Relaxed surfaces of YCu3V4O12 (Im-3)

Miller indices refer to the conventional cell with roughly a = 7.2 Å. A slab's termination, or an adsorbate's site, needn't be the most stable one. Unless it was free, the lattice is the bulk crystal's, which may come from another functional.

A (301) slab (15 Cu, 60 O, 20 V and 5 Y atoms, net moment 10 μB), relaxed in r2SCAN with the first 40 atoms held:
100
Lattice="7.2893 0 0 3.6447 11.5255 0 0 0 27.978" pbc="T T F"
O 3.645 8.658 12.098
Y 3.645 2.305 12.26
Cu 7.289 2.305 12.26
V 5.467 8.068 12.26
V 9.112 8.068 12.26
O 7.289 7.478 12.422
O 2.331 4.357 12.944
O 4.958 4.357 12.944
O 3.645 11.151 12.929
O 5.808 9.636 13.319
O 8.771 9.636 13.319
V 1.822 0 13.413
V 5.467 0 13.413
Cu 3.645 5.763 13.413
Cu 7.289 5.763 13.413
O 1.482 1.89 13.507
O 5.808 1.89 13.507
O 3.645 0.375 13.897
O 2.331 7.168 13.881
O 4.958 7.168 13.881
O 7.289 4.048 14.403
V 1.822 3.458 14.565
V 5.467 3.458 14.565
Y 3.645 9.22 14.565
Cu 7.289 9.22 14.565
O 3.645 2.867 14.728
O 7.289 6.54 15.234
O 4.958 11.272 15.249
O 9.62 11.272 15.249
O 2.163 5.026 15.624
O 5.126 5.026 15.624
Cu 3.645 1.153 15.718
Cu 7.289 1.153 15.718
V 5.467 6.915 15.718
V 9.112 6.915 15.718
O 5.808 8.805 15.812
O 8.771 8.805 15.812
O 1.314 2.558 16.186
O 5.976 2.558 16.186
O 3.645 7.29 16.202
Cu 7.289 10.762 7.621
O 5.507 10.43 7.657
O 9.072 10.43 7.657
Y 3.645 11.517 7.946
O 1.33 1.834 8.398
O 5.959 1.834 8.398
O 7.289 8.509 8.474
O 5.045 7.38 8.592
O 9.534 7.38 8.592
Cu 7.289 3.339 8.726
V 5.49 8.972 8.841
V 9.088 8.972 8.841
O 3.645 9.567 9.208
O 6.027 4.748 9.372
O 8.552 4.748 9.372
Y 7.289 6.64 9.843
Cu 3.645 6.842 9.835
O 3.645 1.673 9.852
V 1.858 1.363 9.988
V 5.431 1.363 9.988
O 7.289 0.487 10.137
O 5.914 9.086 10.595
O 8.665 9.086 10.595
O 3.645 4.272 10.725
V 1.868 4.655 11.003
V 5.421 4.655 11.003
Cu 7.289 10.425 11.021
O 1.484 2.719 11.056
O 5.805 2.719 11.056
O 2.138 6.511 11.11
O 5.151 6.511 11.11
Cu 3.645 10.343 11.126
O 2.315 0.256 11.519
O 4.974 0.256 11.519
O 7.289 4.978 11.627
O 7.289 10.911 16.641
Y 7.289 4.641 16.711
Cu 3.645 4.547 16.933
O 3.645 9.847 17.052
V 5.55 10.302 17.059
V 9.028 10.302 17.059
O 3.645 2.122 17.491
O 6.018 6.635 17.567
O 8.561 6.635 17.567
V 1.799 2.16 17.886
V 5.49 2.16 17.886
O 1.598 0.48 17.951
O 5.691 0.48 17.951
Cu 3.645 8.159 18.038
Cu 7.289 8.054 18.076
O 2.132 4.191 18.337
O 5.157 4.191 18.337
O 5.901 9.35 18.395
O 8.678 9.35 18.395
O 7.289 2.603 18.564
V 1.889 5.828 19.096
V 5.4 5.828 19.096
O 3.645 6.596 19.243
Cu 7.289 4.024 19.717
O 7.289 5.834 19.882
